Relaxed point defects in Ba3InAs3 (Pnma)

Each is one defect in a periodic cell, named by the atoms that it adds and removes. Nearby atoms may have rearranged, and its site needn't be the most stable one. Unless it was free, the lattice is the bulk crystal's, which may come from another functional.

One interstitial As atom (As37Ba36In12, charge +3), loosely relaxed in r2SCAN+rVV10:
85
Lattice="0 -13.8527 0 -13.9839 0 0 0 0 -14.4294" pbc="T T T"
Ba -8.897 -12.714 -14.418
Ba -5.06 -10.404 -14.404
Ba -8.9 -8.104 -14.421
Ba -8.921 -3.475 -14.403
Ba -5.053 -5.768 -14.338
Ba -5.054 -1.177 -14.338
As -2.504 -3.47 -13.979
Ba -12.843 -12.695 -12.948
Ba -12.851 -8.078 -12.946
As -1.462 -5.588 -12.933
Ba -12.853 -3.459 -12.938
As -1.473 -1.347 -12.933
As -1.27 -10.398 -12.81
As -10.318 -10.402 -12.604
As -10.32 -5.795 -12.598
As -10.32 -1.156 -12.592
As -6.431 -12.724 -12.244
As -6.438 -8.085 -12.246
As -6.509 -3.477 -12.202
Ba -3.16 -12.688 -11.484
In -7.804 -10.403 -11.499
Ba -3.167 -8.097 -11.505
In -7.825 -5.795 -11.471
In -7.824 -1.154 -11.471
Ba -3.452 -3.462 -11.082
In -0.82 -10.392 -10.188
Ba -10.166 -12.705 -10.112
Ba -10.164 -8.095 -10.115
In -0.893 -5.696 -10.065
Ba -10.164 -3.476 -10.132
In -0.889 -1.238 -10.062
As -13.495 -12.773 -9.515
As -13.496 -8.016 -9.52
As -13.476 -3.469 -9.412
As -3.307 -10.391 -9.075
As -8.277 -10.399 -8.878
As -3.337 -5.824 -8.943
As -3.334 -1.114 -8.935
Ba -5.936 -12.695 -8.759
Ba -5.937 -8.103 -8.76
As -8.305 -5.791 -8.837
As -8.306 -1.156 -8.839
Ba -6.055 -3.475 -8.637
Ba -12.045 -10.393 -7.269
Ba -12.022 -5.771 -7.253
Ba -12.023 -1.176 -7.256
Ba -1.896 -12.654 -7.196
Ba -1.895 -8.132 -7.198
Ba -1.938 -3.47 -7.083
Ba -8.081 -10.409 -5.66
Ba -8.086 -5.828 -5.632
Ba -8.083 -1.136 -5.633
As -5.732 -12.701 -5.547
As -5.732 -8.111 -5.544
As -10.679 -12.698 -5.446
As -10.678 -8.092 -5.443
As -10.662 -3.469 -5.408
As -5.631 -3.481 -5.422
As -0.53 -10.393 -5.092
As -0.525 -5.797 -5.117
As -0.526 -1.14 -5.12
In -13.147 -12.69 -4.334
Ba -3.833 -10.405 -4.294
In -13.147 -8.103 -4.334
Ba -3.829 -5.893 -4.312
In -13.15 -3.467 -4.34
Ba -3.831 -1.064 -4.319
In -6.174 -12.693 -2.901
Ba -10.783 -10.398 -2.935
In -6.172 -8.115 -2.898
Ba -10.801 -5.785 -2.906
In -6.303 -3.478 -2.883
Ba -10.801 -1.164 -2.915
As -7.532 -10.404 -2.136
As -7.509 -5.778 -2.105
As -7.509 -1.173 -2.109
As -3.422 -3.477 -1.943
As -3.683 -12.729 -1.804
As -3.683 -8.079 -1.794
Ba -0.967 -5.862 -1.759
Ba -0.965 -1.079 -1.76
As -12.664 -12.677 -1.699
As -12.665 -8.117 -1.696
As -12.699 -3.466 -1.7
Ba -1.075 -10.398 -1.599

One interstitial As atom (As37Ba36In12, charge -1), relaxed in r2SCAN+rVV10:
85
Lattice="0 -13.8527 0 -13.9839 0 0 0 0 -14.4294" pbc="T T T"
Ba -8.96 -12.649 -14.388
Ba -5.187 -10.317 -14.384
Ba -8.96 -8.037 -14.357
Ba -5.191 -5.753 -14.386
Ba -8.961 -3.432 -14.385
Ba -5.176 -1.11 -14.357
Ba -12.861 -12.645 -12.859
Ba -12.864 -3.432 -12.853
As -1.178 -10.306 -12.763
Ba -12.85 -8.037 -12.848
As -1.181 -5.772 -12.761
As -1.198 -1.115 -12.793
As -10.319 -1.109 -12.564
As -10.313 -10.338 -12.532
As -10.313 -5.732 -12.527
As -6.49 -12.641 -12.233
As -6.459 -8.034 -12.208
As -6.487 -3.431 -12.227
Ba -3.14 -12.585 -11.734
Ba -3.143 -3.496 -11.73
Ba -3.137 -8.038 -11.553
In -7.834 -1.11 -11.461
In -7.819 -10.332 -11.447
In -7.82 -5.733 -11.442
In -0.641 -1.112 -10.206
Ba -10.143 -12.638 -10.061
In -0.786 -10.353 -10.126
In -0.79 -5.72 -10.121
Ba -10.149 -3.422 -10.06
Ba -10.179 -8.03 -10.029
As -3.257 -1.127 -9.548
As -13.368 -12.638 -9.368
As -13.38 -3.435 -9.352
As -13.449 -8.036 -9.323
As -3.307 -10.361 -9.107
As -3.311 -5.72 -9.103
Ba -5.929 -12.628 -8.782
As -8.271 -10.315 -8.815
As -8.273 -5.737 -8.812
Ba -5.923 -3.414 -8.759
As -8.311 -1.104 -8.841
Ba -5.905 -8.023 -8.736
As -4.242 -1.063 -7.358
Ba -1.952 -12.703 -7.269
Ba -1.982 -3.353 -7.263
Ba -12.143 -10.359 -7.162
Ba -1.983 -8.039 -7.214
Ba -12.139 -5.72 -7.163
Ba -12.082 -1.116 -7.172
Ba -8.141 -10.352 -5.607
Ba -8.14 -5.733 -5.599
Ba -8.067 -1.116 -5.636
As -5.777 -8.043 -5.506
As -5.824 -12.634 -5.4
As -5.821 -3.463 -5.396
As -10.725 -12.652 -5.334
As -10.761 -8.042 -5.347
As -10.724 -3.429 -5.333
As -0.641 -10.363 -5.024
As -0.637 -5.718 -5.031
As -0.588 -1.115 -5.019
In -13.236 -12.665 -4.262
In -13.267 -8.043 -4.268
In -13.233 -3.419 -4.263
Ba -3.902 -10.365 -4.236
Ba -3.897 -5.722 -4.239
Ba -3.908 -1.112 -4.186
Ba -10.901 -10.343 -2.858
In -6.267 -8.036 -2.876
Ba -10.906 -5.745 -2.859
Ba -10.888 -1.119 -2.858
In -6.299 -12.627 -2.821
In -6.293 -3.457 -2.817
As -7.649 -10.301 -2.07
As -7.656 -5.772 -2.072
As -7.629 -1.116 -2.06
As -3.765 -8.037 -1.766
As -3.773 -12.633 -1.688
As -3.77 -3.444 -1.691
As -12.785 -12.655 -1.63
As -12.809 -8.043 -1.634
As -12.785 -3.431 -1.627
Ba -1.161 -10.356 -1.523
Ba -1.159 -5.733 -1.522
Ba -1.139 -1.118 -1.54

One interstitial As atom (As37Ba36In12, charge +2, atomic moments summing to 0.5 μB), relaxed in r2SCAN+rVV10:
85
Lattice="0 -13.8527 0 -13.9839 0 0 0 0 -14.4294" pbc="T T T"
Ba -8.896 -12.715 -14.421
Ba -5.057 -10.402 -14.417
Ba -8.895 -8.095 -14.42
Ba -5.034 -5.744 -14.36
Ba -8.928 -3.475 -14.418
Ba -5.034 -1.199 -14.361
As -2.365 -3.468 -14.035
Ba -12.858 -12.702 -12.931
Ba -12.864 -8.079 -12.929
As -1.41 -5.651 -12.861
Ba -12.856 -3.463 -12.944
As -1.417 -1.286 -12.855
As -1.274 -10.398 -12.799
As -10.312 -10.401 -12.609
As -10.317 -5.793 -12.594
As -10.316 -1.154 -12.591
As -6.433 -12.723 -12.25
As -6.437 -8.084 -12.249
As -6.499 -3.475 -12.22
Ba -3.174 -12.686 -11.479
In -7.8 -10.402 -11.499
Ba -3.178 -8.102 -11.492
In -7.82 -5.789 -11.478
In -7.82 -1.157 -11.476
Ba -3.41 -3.464 -11.124
In -0.822 -10.394 -10.172
Ba -10.164 -12.7 -10.112
Ba -10.16 -8.097 -10.118
In -0.886 -5.719 -10.076
Ba -10.168 -3.472 -10.127
In -0.884 -1.219 -10.073
As -13.484 -12.754 -9.48
As -13.482 -8.039 -9.483
As -13.472 -3.471 -9.402
As -3.308 -10.395 -9.053
As -8.273 -10.397 -8.875
As -3.339 -5.825 -8.935
As -3.338 -1.117 -8.925
Ba -5.936 -12.695 -8.754
Ba -5.935 -8.097 -8.755
As -8.301 -5.789 -8.846
As -8.302 -1.153 -8.846
Ba -6.03 -3.471 -8.669
Ba -12.06 -10.397 -7.258
Ba -12.03 -5.78 -7.254
Ba -12.031 -1.166 -7.256
Ba -1.898 -12.66 -7.192
Ba -1.901 -8.13 -7.195
Ba -1.925 -3.472 -7.114
Ba -8.092 -10.406 -5.654
Ba -8.095 -5.819 -5.638
Ba -8.092 -1.14 -5.637
As -5.749 -12.696 -5.546
As -5.749 -8.113 -5.543
As -5.691 -3.48 -5.469
As -10.69 -12.693 -5.434
As -10.688 -8.101 -5.432
As -10.663 -3.471 -5.426
As -0.543 -10.395 -5.078
As -0.527 -5.791 -5.107
As -0.528 -1.151 -5.108
Ba -3.842 -1.082 -4.351
In -13.16 -12.695 -4.322
Ba -3.846 -10.404 -4.294
In -13.159 -8.102 -4.32
Ba -3.839 -5.873 -4.349
In -13.137 -3.471 -4.338
In -6.179 -12.702 -2.9
Ba -10.8 -10.4 -2.915
In -6.178 -8.102 -2.897
Ba -10.796 -5.797 -2.919
In -6.277 -3.477 -2.89
Ba -10.795 -1.152 -2.925
As -7.538 -10.402 -2.136
As -7.523 -5.781 -2.11
As -7.523 -1.166 -2.113
As -3.547 -3.477 -1.99
As -3.681 -12.734 -1.815
As -3.681 -8.07 -1.808
As -12.682 -12.689 -1.688
As -12.682 -8.108 -1.686
Ba -0.972 -5.819 -1.734
As -12.647 -3.469 -1.707
Ba -0.972 -1.124 -1.733
Ba -1.082 -10.4 -1.595

One interstitial Ba atom (As36Ba37In12, charge +2), loosely relaxed in r2SCAN+rVV10:
85
Lattice="0 -13.8527 0 -13.9839 0 0 0 0 -14.4294" pbc="T T T"
Ba -12.926 -3.462 -12.986
Ba -12.871 -12.684 -12.938
Ba -12.872 -8.097 -12.937
As -1.233 -10.392 -12.824
As -10.263 -5.797 -12.768
As -1.221 -5.792 -12.832
As -10.263 -1.141 -12.767
As -1.223 -1.139 -12.835
As -10.269 -10.394 -12.666
As -6.417 -3.469 -12.363
As -6.403 -12.69 -12.343
As -6.403 -8.099 -12.347
In -7.76 -5.81 -11.67
Ba -3.078 -3.465 -11.664
In -7.762 -1.13 -11.67
Ba -3.118 -12.698 -11.602
In -7.776 -10.394 -11.564
Ba -3.118 -8.082 -11.605
Ba -10.184 -3.471 -10.512
Ba -10.147 -12.691 -10.215
In -0.78 -10.391 -10.199
Ba -10.144 -8.096 -10.211
In -0.746 -5.78 -10.21
In -0.747 -1.151 -10.212
As -13.344 -3.466 -9.451
As -13.408 -12.694 -9.426
As -13.407 -8.091 -9.426
As -3.289 -10.393 -9.13
As -3.253 -5.768 -9.125
As -3.253 -1.168 -9.127
As -8.21 -5.825 -9.028
Ba -5.659 -3.464 -8.974
As -8.212 -1.107 -9.028
Ba -5.857 -12.675 -8.85
As -8.241 -10.391 -8.93
Ba -5.855 -8.107 -8.85
Ba -1.93 -12.685 -7.28
Ba -12.053 -10.397 -7.269
Ba -1.929 -8.1 -7.278
Ba -1.837 -3.467 -7.318
Ba -12.175 -5.833 -7.222
Ba -8.68 -3.469 -7.245
Ba -12.171 -1.102 -7.228
Ba -8.084 -10.397 -5.716
As -5.651 -12.614 -5.608
As -5.648 -8.182 -5.61
As -5.966 -3.47 -5.636
As -10.732 -12.699 -5.38
As -10.734 -8.089 -5.381
Ba -8.032 -6.231 -5.437
Ba -8.037 -0.718 -5.428
As -10.927 -3.465 -5.27
As -0.548 -10.396 -5.135
As -0.645 -5.803 -5.097
As -0.646 -1.132 -5.101
Ba -3.905 -5.741 -4.417
Ba -3.905 -1.196 -4.415
In -13.24 -12.692 -4.312
Ba -3.736 -10.396 -4.339
In -13.241 -8.1 -4.311
In -13.402 -3.466 -4.257
In -6.129 -8.144 -2.951
In -6.266 -3.467 -2.979
In -6.125 -12.641 -2.946
Ba -10.86 -10.397 -2.915
Ba -10.927 -5.763 -2.84
Ba -10.925 -1.176 -2.839
As -7.532 -10.394 -2.219
As -7.541 -5.824 -2.189
As -7.538 -1.109 -2.185
As -3.672 -12.703 -1.887
As -3.674 -8.08 -1.89
As -3.749 -3.467 -1.947
As -12.777 -12.694 -1.698
As -12.775 -8.097 -1.698
As -12.862 -3.467 -1.677
Ba -1.105 -10.395 -1.582
Ba -1.154 -5.809 -1.6
Ba -1.156 -1.131 -1.605
Ba -8.874 -12.665 -0.087
Ba -8.877 -8.129 -0.092
Ba -5.044 -5.78 -0.052
Ba -8.856 -3.47 -0.126
Ba -5.034 -10.391 -0.029
Ba -5.041 -1.148 -0.05

One interstitial In atom (As36Ba36In13, charge +3), relaxed in r2SCAN+rVV10:
85
Lattice="0 -13.8527 0 -13.9839 0 0 0 0 -14.4294" pbc="T T T"
Ba -8.893 -12.694 -14.412
Ba -5.087 -10.398 -14.41
Ba -8.895 -8.112 -14.413
Ba -5.039 -5.814 -14.408
Ba -8.774 -3.477 -14.352
In -1.662 -3.472 -14.365
Ba -5.038 -1.132 -14.406
Ba -12.853 -12.698 -12.91
Ba -12.858 -8.088 -12.907
As -1.366 -5.708 -12.896
As -1.372 -1.238 -12.897
As -1.25 -10.399 -12.802
Ba -12.654 -3.465 -12.754
As -10.301 -10.399 -12.582
As -10.26 -5.778 -12.595
As -10.258 -1.168 -12.593
As -6.415 -12.713 -12.252
As -6.416 -8.09 -12.254
As -6.41 -3.476 -12.206
Ba -3.148 -12.691 -11.513
In -7.793 -10.399 -11.491
Ba -3.147 -8.101 -11.511
In -7.76 -5.799 -11.466
In -7.758 -1.149 -11.464
Ba -3.302 -3.475 -11.263
In -0.796 -10.397 -10.174
Ba -10.141 -12.712 -10.101
Ba -10.143 -8.082 -10.1
In -0.819 -5.727 -10.115
Ba -10.085 -3.472 -10.081
In -0.82 -1.219 -10.114
As -13.452 -12.757 -9.466
As -13.451 -8.039 -9.462
As -13.42 -3.472 -9.385
As -3.293 -10.401 -9.072
As -3.294 -5.793 -9.01
As -3.294 -1.152 -9.012
As -8.26 -10.395 -8.873
Ba -5.911 -12.691 -8.759
Ba -5.91 -8.103 -8.761
As -8.253 -5.785 -8.835
As -8.255 -1.155 -8.834
Ba -5.957 -3.469 -8.661
Ba -12.043 -10.397 -7.251
Ba -1.895 -12.673 -7.23
Ba -1.9 -8.123 -7.228
Ba -12.049 -5.764 -7.196
Ba -1.924 -3.472 -7.159
Ba -12.046 -1.177 -7.2
Ba -8.113 -10.409 -5.676
As -5.8 -12.717 -5.564
As -5.8 -8.097 -5.565
Ba -8.151 -5.814 -5.616
Ba -8.153 -1.148 -5.613
As -5.762 -3.478 -5.461
As -10.691 -12.722 -5.38
As -10.69 -8.068 -5.38
As -10.818 -3.468 -5.194
As -0.557 -10.396 -5.09
As -0.59 -5.827 -5.108
As -0.588 -1.113 -5.112
Ba -3.877 -10.406 -4.371
Ba -3.909 -5.828 -4.359
Ba -3.905 -1.125 -4.359
In -13.152 -12.658 -4.328
In -13.152 -8.134 -4.327
In -13.37 -3.469 -4.25
In -6.248 -12.689 -2.941
Ba -10.758 -10.396 -2.926
In -6.248 -8.119 -2.943
In -6.33 -3.475 -2.898
Ba -10.933 -5.733 -2.767
Ba -10.934 -1.209 -2.77
As -7.559 -10.403 -2.133
As -7.564 -5.781 -2.109
As -7.565 -1.168 -2.108
As -3.763 -12.676 -1.868
As -3.762 -8.128 -1.869
As -3.529 -3.474 -1.899
Ba -1.118 -6.195 -1.821
Ba -1.113 -0.747 -1.828
As -12.673 -12.618 -1.678
As -12.674 -8.175 -1.676
Ba -1.113 -10.4 -1.583
As -13.185 -3.47 -1.537

As in place of one Ba atom (As37Ba35In12, charge +1), loosely relaxed in r2SCAN+rVV10:
84
Lattice="0 -13.8527 0 -13.9839 0 0 0 0 -14.4294" pbc="T T T"
Ba -8.915 -8.08 -14.387
Ba -8.919 -3.474 -14.386
Ba -12.875 -8.128 -12.857
Ba -12.875 -3.418 -12.855
Ba -12.974 -12.699 -12.835
As -1.346 -10.464 -12.764
As -1.188 -5.774 -12.787
As -1.343 -1.086 -12.765
As -6.406 -12.703 -12.539
As -10.227 -10.405 -12.485
As -10.251 -5.778 -12.474
As -10.23 -1.145 -12.482
As -6.395 -8.126 -12.258
As -6.395 -3.421 -12.263
In -7.661 -10.509 -11.569
In -7.665 -1.043 -11.568
Ba -3.107 -8.068 -11.537
In -7.712 -5.774 -11.49
Ba -3.107 -3.476 -11.537
Ba -3.42 -12.698 -11.14
In -0.7 -5.773 -10.167
Ba -10.188 -12.697 -10.084
In -0.782 -10.385 -10.149
In -0.784 -1.161 -10.148
Ba -9.965 -8.145 -10.039
Ba -9.969 -3.404 -10.034
As -13.294 -8.087 -9.432
As -13.298 -3.46 -9.429
As -13.44 -12.7 -9.35
As -3.196 -10.274 -8.965
As -3.202 -5.773 -9.036
As -3.201 -1.275 -8.97
As -8.099 -5.772 -8.858
As -7.963 -10.672 -8.848
As -7.981 -0.877 -8.845
Ba -5.732 -8.123 -8.74
Ba -5.736 -3.418 -8.74
As -6.528 -12.709 -8.357
Ba -2.041 -12.702 -7.23
Ba -12.166 -10.422 -7.192
Ba -1.746 -8.041 -7.245
Ba -12.03 -5.778 -7.247
Ba -1.749 -3.502 -7.244
Ba -12.165 -1.129 -7.193
As -5.754 -12.705 -5.911
Ba -8.133 -5.774 -5.662
Ba -8.138 -10.379 -5.645
As -5.841 -8.06 -5.565
As -5.839 -3.487 -5.566
Ba -8.136 -1.171 -5.641
As -10.707 -12.7 -5.394
As -10.694 -8.105 -5.41
As -10.695 -3.445 -5.416
As -0.522 -5.775 -5.051
As -0.578 -10.395 -5.029
As -0.579 -1.157 -5.029
Ba -3.883 -10.328 -4.483
Ba -3.883 -1.218 -4.47
Ba -3.856 -5.773 -4.41
In -13.216 -12.702 -4.272
In -13.189 -8.089 -4.284
In -13.188 -3.463 -4.284
In -6.329 -12.696 -3.018
Ba -10.871 -10.393 -2.917
In -6.237 -8.063 -2.939
Ba -10.854 -5.779 -2.916
In -6.237 -3.483 -2.941
Ba -10.873 -1.162 -2.922
As -3.786 -12.699 -2.178
As -7.591 -10.393 -2.183
As -7.592 -1.152 -2.185
As -7.589 -5.772 -2.117
As -3.714 -8.076 -1.92
As -3.713 -3.468 -1.922
As -12.732 -8.089 -1.653
As -12.728 -3.463 -1.653
As -12.745 -12.702 -1.637
Ba -1.118 -10.389 -1.578
Ba -1.099 -5.779 -1.571
Ba -1.114 -1.169 -1.576
Ba -5.002 -10.419 -0.075
Ba -5.005 -1.12 -0.077
Ba -9.026 -12.704 -0.044
Ba -5.058 -5.767 -0.031

As in place of one Ba atom (As37Ba35In12, charge -1), relaxed in r2SCAN+rVV10:
84
Lattice="0 -13.8527 0 -13.9839 0 0 0 0 -14.4294" pbc="T T T"
Ba -8.979 -12.701 -14.418
Ba -5.079 -10.377 -14.422
Ba -5.079 -1.162 -14.423
Ba -12.904 -8.077 -12.929
Ba -12.905 -3.466 -12.93
As -1.254 -10.397 -12.766
As -1.285 -5.773 -12.79
As -1.255 -1.15 -12.766
As -10.329 -10.291 -12.723
As -10.327 -1.257 -12.728
Ba -12.7 -12.697 -12.592
As -10.281 -5.771 -12.607
As -6.43 -12.7 -12.272
As -6.458 -8.108 -12.223
As -6.457 -3.438 -12.228
Ba -3.111 -12.698 -11.538
In -7.956 -10.566 -11.529
Ba -3.151 -8.079 -11.535
In -7.745 -5.771 -11.527
Ba -3.153 -3.463 -11.535
In -7.953 -0.99 -11.534
Ba -10.139 -8.101 -10.21
In -0.797 -5.77 -10.153
Ba -10.145 -3.437 -10.205
In -0.829 -10.391 -10.131
In -0.833 -1.156 -10.13
As -13.541 -12.701 -9.374
As -9.622 -12.689 -9.405
As -13.4 -8.089 -9.414
As -13.403 -3.454 -9.409
As -3.339 -10.37 -9.032
As -3.318 -5.772 -9.019
As -3.342 -1.174 -9.031
As -8.387 -10.596 -8.856
As -8.262 -5.767 -8.892
As -8.391 -0.936 -8.863
Ba -5.876 -12.694 -8.789
Ba -5.913 -8.119 -8.789
Ba -5.918 -3.411 -8.787
Ba -11.834 -10.609 -7.397
Ba -11.835 -0.937 -7.396
Ba -1.898 -12.697 -7.207
Ba -1.834 -8.1 -7.24
Ba -12.035 -5.774 -7.246
Ba -1.838 -3.443 -7.24
Ba -8.117 -5.778 -5.672
As -5.751 -12.704 -5.559
As -5.779 -8.108 -5.581
As -5.777 -3.446 -5.579
Ba -8.105 -10.422 -5.538
Ba -8.109 -1.133 -5.542
As -10.691 -8.121 -5.412
As -10.691 -3.424 -5.414
As -10.662 -12.699 -5.182
As -0.521 -10.421 -5.114
As -0.557 -5.772 -5.101
As -0.522 -1.124 -5.115
Ba -3.869 -5.776 -4.395
In -13.192 -3.424 -4.35
Ba -3.825 -1.16 -4.351
Ba -3.827 -10.391 -4.349
In -13.192 -8.123 -4.349
In -13.185 -12.699 -4.222
In -6.195 -12.699 -2.917
In -6.209 -8.088 -2.945
Ba -10.889 -5.774 -2.939
In -6.208 -3.459 -2.944
Ba -10.874 -10.382 -2.807
Ba -10.877 -1.169 -2.808
As -7.563 -5.773 -2.194
As -7.553 -10.395 -2.139
As -7.553 -1.148 -2.14
As -3.717 -8.083 -1.871
As -3.717 -3.463 -1.869
As -3.709 -12.699 -1.84
As -12.796 -8.062 -1.702
As -12.8 -3.484 -1.703
As -12.752 -12.699 -1.55
Ba -1.138 -5.778 -1.603
Ba -1.098 -10.423 -1.533
Ba -1.101 -1.124 -1.534
Ba -8.856 -8.046 -0.019
Ba -5.076 -5.772 -0.013
Ba -8.861 -3.504 -0.025

As in place of one Ba atom (As37Ba35In12, charge -3), loosely relaxed in r2SCAN+rVV10:
84
Lattice="0 -13.8527 0 -13.9839 0 0 0 0 -14.4294" pbc="T T T"
Ba -8.91 -8.103 -14.407
Ba -12.542 -12.706 -13.096
Ba -12.788 -3.488 -12.856
As -1.059 -10.42 -12.761
Ba -12.791 -8.078 -12.842
As -1.174 -5.767 -12.78
As -1.034 -1.13 -12.755
As -10.253 -5.761 -12.552
As -10.277 -10.29 -12.518
As -10.282 -1.177 -12.359
As -6.416 -8.064 -12.261
As -6.441 -3.428 -12.255
As -6.323 -12.659 -12.059
Ba -3.039 -12.709 -11.656
Ba -3.077 -8.125 -11.66
Ba -3.092 -3.392 -11.688
In -7.786 -10.411 -11.521
In -7.752 -5.749 -11.505
In -7.731 -1.072 -11.454
In -0.75 -5.76 -10.152
Ba -10.072 -12.645 -10.098
In -0.689 -10.399 -10.141
Ba -10.091 -8.055 -10.053
Ba -10.048 -3.434 -10.067
In -0.671 -1.144 -10.142
As -13.335 -12.689 -9.326
As -13.379 -8.055 -9.334
As -13.352 -3.474 -9.337
As -3.268 -5.763 -9.167
As -3.226 -10.381 -9.13
As -3.218 -1.154 -9.138
As -8.156 -5.747 -8.861
As -8.181 -10.346 -8.847
Ba -5.84 -8.065 -8.81
Ba -5.831 -3.414 -8.819
As -8.169 -1.124 -8.803
Ba -5.827 -12.653 -8.749
Ba -1.911 -12.694 -7.267
Ba -1.945 -8.059 -7.253
Ba -1.941 -3.471 -7.255
Ba -12.073 -10.376 -7.162
Ba -12.078 -5.779 -7.151
Ba -12.055 -1.147 -7.163
Ba -8.068 -5.758 -5.669
Ba -8.117 -1.172 -5.68
As -5.763 -12.659 -5.564
Ba -8.123 -10.35 -5.646
As -5.691 -8.046 -5.585
As -5.659 -3.515 -5.623
As -10.745 -12.663 -5.314
As -10.698 -8.097 -5.3
As -10.709 -3.469 -5.326
As -0.655 -10.359 -5.103
As -0.648 -1.181 -5.104
As -0.58 -5.788 -5.034
In -13.306 -12.692 -4.342
Ba -3.908 -10.39 -4.262
In -13.195 -8.142 -4.254
In -13.218 -3.435 -4.268
Ba -3.941 -1.13 -4.273
Ba -3.833 -5.769 -4.248
In -6.199 -3.481 -2.983
In -6.297 -12.681 -2.941
In -6.226 -8.062 -2.949
Ba -10.875 -5.778 -2.86
Ba -10.897 -1.034 -2.711
Ba -10.81 -10.643 -2.555
As -7.559 -1.223 -2.492
As -7.569 -10.31 -2.268
As -7.576 -5.769 -2.218
As -13.107 -12.716 -1.751
As -3.816 -12.69 -1.764
As -3.757 -8.078 -1.756
As -3.771 -3.438 -1.752
As -12.75 -8.133 -1.634
As -12.809 -3.467 -1.64
Ba -1.232 -10.353 -1.501
Ba -1.122 -5.801 -1.535
Ba -1.266 -1.208 -1.488
Ba -5.605 -1.012 -0.076
Ba -5.354 -10.451 -0.015
Ba -5.171 -5.742 0.001
Ba -8.915 -3.392 -0.043
As -9.139 -0.307 -0.031

As in place of one Ba atom (As37Ba35In12, charge -2, atomic moments summing to 0.4 μB), loosely relaxed in r2SCAN+rVV10:
84
Lattice="0 -13.8527 0 -13.9839 0 0 0 0 -14.4294" pbc="T T T"
Ba -8.897 -8.133 -14.424
Ba -5.102 -5.783 -14.415
Ba -12.681 -12.66 -13.018
Ba -12.823 -8.072 -12.851
Ba -12.811 -3.471 -12.877
As -1.129 -10.391 -12.755
As -1.201 -5.758 -12.772
As -10.171 -1.102 -12.669
As -1.09 -1.134 -12.749
As -10.286 -10.317 -12.562
As -10.235 -5.75 -12.616
As -6.416 -8.082 -12.253
As -6.411 -3.448 -12.246
As -6.287 -12.652 -12.039
Ba -3.048 -12.699 -11.58
Ba -3.091 -8.109 -11.588
Ba -3.107 -3.4 -11.632
In -7.794 -10.416 -11.521
In -7.746 -5.768 -11.503
In -7.696 -1.071 -11.497
Ba -10.077 -12.67 -10.197
Ba -10.049 -3.42 -10.176
In -0.712 -10.379 -10.133
Ba -10.106 -8.063 -10.096
In -0.754 -5.764 -10.144
In -0.691 -1.145 -10.135
As -13.332 -12.685 -9.354
As -13.339 -3.469 -9.358
As -13.376 -8.054 -9.33
As -3.237 -10.383 -9.074
As -3.271 -5.751 -9.109
As -3.227 -1.158 -9.081
As -8.241 -10.367 -8.852
As -8.21 -5.735 -8.867
As -8.223 -1.135 -8.862
Ba -5.881 -8.076 -8.793
Ba -5.854 -3.428 -8.772
Ba -5.861 -12.654 -8.72
Ba -1.871 -12.695 -7.253
Ba -12.047 -10.386 -7.15
Ba -1.922 -8.06 -7.228
Ba -1.884 -3.465 -7.239
Ba -12.046 -1.143 -7.15
Ba -12.046 -5.77 -7.143
Ba -8.182 -1.168 -5.704
Ba -8.148 -10.357 -5.63
As -5.723 -8.053 -5.592
Ba -8.108 -5.778 -5.643
As -5.764 -3.488 -5.557
As -5.827 -12.694 -5.544
As -10.755 -12.675 -5.268
As -10.701 -8.096 -5.28
As -10.714 -3.455 -5.285
As -0.644 -10.368 -5.089
As -0.646 -1.168 -5.085
As -0.571 -5.781 -5.029
In -13.309 -12.689 -4.301
Ba -3.916 -10.405 -4.319
Ba -3.849 -5.773 -4.3
In -13.219 -3.423 -4.253
Ba -3.947 -1.138 -4.299
In -13.199 -8.137 -4.248
In -6.219 -8.081 -2.954
In -6.305 -12.651 -2.924
In -6.203 -3.533 -2.917
Ba -10.885 -5.779 -2.824
Ba -10.914 -1.018 -2.667
Ba -10.818 -10.618 -2.541
As -7.619 -1.221 -2.457
As -7.57 -10.312 -2.244
As -7.568 -5.808 -2.173
As -3.814 -12.697 -1.805
As -3.748 -8.091 -1.806
As -3.758 -3.456 -1.773
As -13.091 -12.706 -1.696
As -12.772 -8.128 -1.626
As -12.817 -3.459 -1.629
Ba -1.242 -10.346 -1.516
Ba -1.129 -5.795 -1.546
Ba -1.262 -1.2 -1.498
As -8.713 -0.166 -0.275
Ba -5.455 -1.035 -0.058
Ba -5.314 -10.46 -0.01
Ba -8.826 -3.461 -0.048
